Relaxed structures from a DFT study of O on N's site in Si2N2O (Cmc21)

They can include metastable forms, forms that only their symmetry keeps from distorting, and reference structures, such as a clean host or a free molecule. Many lattices were held, and may come from another functional. Learned potentials proposed many of the starting structures, and made any amorphous part.

A supercell with the defect (63 N, 33 O and 64 Si atoms, charge -2, net moment 1 μB), relaxed in HSE06:
160
Lattice="4.4423 8.2515 -9.7118 -4.4423 -8.2515 -9.7118 -13.327 -2.7505 0" pbc="T T T"
N -1.97 -0.663 -18.686
O -12.117 -1.748 -17.351
Si -7.426 -0.847 -16.993
Si -1.585 -0.845 -17.016
Si -11.842 -3.453 -16.902
Si -10.652 -0.884 -16.921
O -13.389 -4.043 -16.794
O -8.982 -1.191 -16.734
N -1.942 0.668 -16.262
N -6.431 -2.066 -16.246
N -2.555 -2.054 -16.247
N -6.977 0.666 -16.243
Si -11.549 -1.995 -14.793
Si -10.454 -4.677 -14.579
Si -7.298 -4.684 -14.578
Si -6.033 -1.915 -14.577
Si -2.879 -1.895 -14.57
Si -10.489 0.799 -14.561
Si -7.347 0.825 -14.568
Si -1.451 0.821 -14.614
O 0.13 1.082 -14.497
O -8.862 -4.411 -14.329
O -4.459 -1.581 -14.324
O -8.909 1.17 -14.335
N -10.851 -6.183 -13.803
N -11.247 -3.411 -13.76
N -6.381 -3.433 -13.822
N -2.502 -3.408 -13.814
N -10.841 -0.671 -13.766
N -6.966 -0.687 -13.811
N -1.923 -0.666 -13.829
N -6.403 2.051 -13.808
N -2.387 2.065 -13.824
Si -7.32 -6.329 -12.159
Si -1.545 -0.818 -12.158
Si -2.834 1.915 -12.167
Si -10.474 -6.313 -12.138
Si -11.713 -3.552 -12.143
Si -6.006 -3.58 -12.148
Si -2.852 -3.563 -12.136
Si -10.47 -0.821 -12.131
Si -7.323 -0.831 -12.135
Si -6.006 1.915 -12.139
Si -1.574 4.676 -12.141
Si 1.575 4.668 -12.134
O -4.416 1.595 -11.962
O -8.895 -6.609 -11.925
O -13.299 -3.875 -11.93
O -4.431 -3.876 -11.902
O -8.888 -1.132 -11.854
O -0.004 4.358 -11.893
N -11.35 -7.579 -11.373
N -15.244 -7.532 -11.391
N -10.853 -4.827 -11.35
N -6.923 -4.828 -11.393
N -6.395 -2.078 -11.39
N -2.481 -2.046 -11.393
N -10.843 0.685 -11.353
N -6.914 0.665 -11.377
N -1.923 0.684 -11.385
N -6.387 3.405 -11.375
N -2.487 3.424 -11.394
N 1.946 6.175 -11.381
N -11.359 -2.067 -11.34
Si -6.024 -7.414 -9.752
Si -14.839 -7.393 -9.715
Si -11.745 -7.402 -9.707
O -4.478 -7.038 -9.731
Si -10.451 -4.676 -9.693
Si -7.309 -4.678 -9.722
Si -11.739 -1.926 -9.685
Si -6.016 -1.928 -9.719
Si -2.861 -1.915 -9.72
Si -10.459 0.835 -9.692
Si -7.302 0.817 -9.706
Si -1.561 0.829 -9.712
Si -6.029 3.56 -9.691
Si -2.873 3.57 -9.723
Si -1.603 6.34 -9.707
Si 1.561 6.338 -9.714
Si -16.205 -10.141 -9.485
O -13.281 -6.939 -9.517
O -8.877 -4.33 -9.484
O -4.442 -1.595 -9.493
O -8.879 1.136 -9.467
O -4.438 3.859 -9.485
O -0.021 6.648 -9.475
O 0.01 1.137 -9.449
N -15.096 -8.88 -9.001
N -11.431 -8.929 -8.954
N -6.962 -6.187 -8.966
N -6.388 -3.435 -8.966
N -2.482 -3.409 -8.964
N -6.949 -0.701 -8.955
N -1.947 -0.671 -8.955
N -6.359 2.025 -8.957
N -2.478 2.071 -8.959
N -1.966 4.825 -8.963
N -10.788 -6.19 -8.936
N -11.361 -3.431 -8.921
N -10.842 -0.669 -8.924
N -6.936 4.745 -8.927
N 1.944 4.832 -8.941
Si -10.462 -6.35 -7.259
Si -7.311 -6.346 -7.289
Si -11.743 -3.583 -7.254
Si -6.022 -3.578 -7.293
Si -2.867 -3.562 -7.295
Si -10.469 -0.819 -7.255
Si -7.316 -0.823 -7.28
Si -1.57 -0.823 -7.283
Si -6.016 1.942 -7.275
Si -2.869 1.919 -7.289
Si -1.597 4.683 -7.291
Si 1.552 4.681 -7.271
O -4.45 -3.856 -7.065
O -4.434 1.582 -7.051
O -0.024 4.355 -7.053
O -8.885 -6.66 -7.008
O -13.323 -3.895 -7.037
O -8.892 -1.129 -7.028
N -15.319 -7.539 -6.518
N -10.833 -4.833 -6.5
N -6.932 -4.829 -6.539
N -11.364 -2.078 -6.493
N -6.411 -2.077 -6.527
N -2.505 -2.049 -6.531
N -10.862 0.683 -6.502
N -6.929 0.675 -6.524
N -1.93 0.688 -6.531
N -6.391 3.432 -6.525
N -2.493 3.426 -6.538
Si -7.28 -4.697 -4.86
Si -6.023 -1.92 -4.859
Si -2.871 -1.93 -4.857
Si -7.316 0.832 -4.857
Si -1.561 0.815 -4.857
Si -10.453 -4.686 -4.824
Si -11.733 -1.932 -4.814
Si -10.474 0.827 -4.828
O -8.862 -4.42 -4.602
O -4.449 -1.6 -4.627
O -8.894 1.136 -4.621
O 0.011 1.12 -4.608
N -11.343 -3.429 -4.053
N -6.391 -3.428 -4.103
N -2.502 -3.426 -4.09
N -10.848 -0.673 -4.056
N -6.939 -0.679 -4.1
N -1.948 -0.689 -4.107
N -2.468 2.067 -4.108
Si -11.732 -3.544 -2.355
Si -10.479 -0.84 -2.358
Si -7.315 -0.82 -2.425
Si -1.573 -0.834 -2.431
O -13.325 -3.88 -2.197
O -8.88 -1.124 -2.192
N -6.399 -2.071 -1.673
N -2.025 0.652 -1.694
N -11.345 -2.077 -1.573
